Relaxed surfaces of FeTi15C16 (Im-3m)

Miller indices refer to the conventional cell with roughly a = 8.6 Å. A slab's termination, or an adsorbate's site, needn't be the most stable one. Unless it was free, the lattice is the bulk crystal's, which may come from another functional.

A (100) slab (48 C, 3 Fe and 45 Ti atoms, net moment 8.3 μB), relaxed in r2SCAN with the first 32 atoms held:
96
Lattice="8.627 0 0 0 8.627 0 0 0 25.514" pbc="T T F"
C 0 0 11.724
Ti 2.152 0 11.699
C 4.313 0 11.694
Ti 6.475 0 11.699
Ti 0 2.152 11.699
C 2.157 2.157 11.694
Ti 4.313 2.161 11.689
C 6.47 2.157 11.694
C 0 4.313 11.694
Ti 2.161 4.313 11.689
C 4.313 4.313 11.663
Ti 6.465 4.313 11.689
Ti 0 6.475 11.699
C 2.157 6.47 11.694
Ti 4.313 6.465 11.689
C 6.47 6.47 11.694
Fe 0 0 13.851
C 2.126 0 13.851
Ti 4.313 0 13.851
C 6.501 0 13.851
C 0 2.126 13.851
Ti 2.152 2.152 13.851
C 4.313 2.157 13.851
Ti 6.475 2.152 13.851
Ti 0 4.313 13.851
C 2.157 4.313 13.851
Ti 4.313 4.313 13.851
C 6.47 4.313 13.851
C 0 6.501 13.851
Ti 2.152 6.475 13.851
C 4.313 6.47 13.851
Ti 6.475 6.475 13.851
C 0 0 7.353
C 4.313 0 7.352
C 2.162 2.162 7.356
C 6.465 2.162 7.356
C 0 4.313 7.352
C 4.313 4.313 7.353
C 2.162 6.465 7.356
C 6.465 6.465 7.356
Ti 2.16 0 7.453
Ti 6.467 0 7.453
Ti 0 2.16 7.453
Ti 4.313 2.163 7.461
Ti 2.163 4.313 7.461
Ti 6.463 4.313 7.461
Ti 0 6.467 7.453
Ti 4.313 6.463 7.461
C 2.159 0 9.525
C 6.468 0 9.525
C 0 2.159 9.525
C 4.313 2.193 9.523
C 2.193 4.313 9.523
C 6.434 4.313 9.523
C 4.313 6.434 9.523
C 0 6.468 9.525
Ti 0 0 9.563
Ti 4.313 0 9.561
Ti 2.161 2.161 9.559
Ti 6.466 2.161 9.559
Ti 0 4.313 9.561
Fe 4.313 4.313 9.579
Ti 2.161 6.466 9.559
Ti 6.466 6.466 9.559
C 0 0 15.983
Ti 2.151 0 15.984
C 4.313 0 16.025
Ti 6.476 0 15.984
Ti 0 2.151 15.984
C 2.158 2.158 16.023
Ti 4.313 2.164 15.983
C 6.469 2.158 16.023
C 0 4.313 16.025
Ti 2.164 4.313 15.983
C 4.313 4.313 15.978
Ti 6.463 4.313 15.983
Ti 0 6.476 15.984
C 2.158 6.469 16.023
Ti 4.313 6.463 15.983
C 6.469 6.469 16.023
Fe 4.313 4.313 18.01
Ti 0 0 18.073
Ti 4.313 0 18.09
Ti 2.175 2.175 18.102
Ti 6.452 2.175 18.102
Ti 0 4.313 18.09
Ti 2.175 6.452 18.102
Ti 6.452 6.452 18.102
C 2.157 0 18.2
C 6.47 0 18.2
C 0 2.157 18.2
C 4.313 2.182 18.194
C 2.182 4.313 18.194
C 6.445 4.313 18.194
C 4.313 6.445 18.194
C 0 6.47 18.2
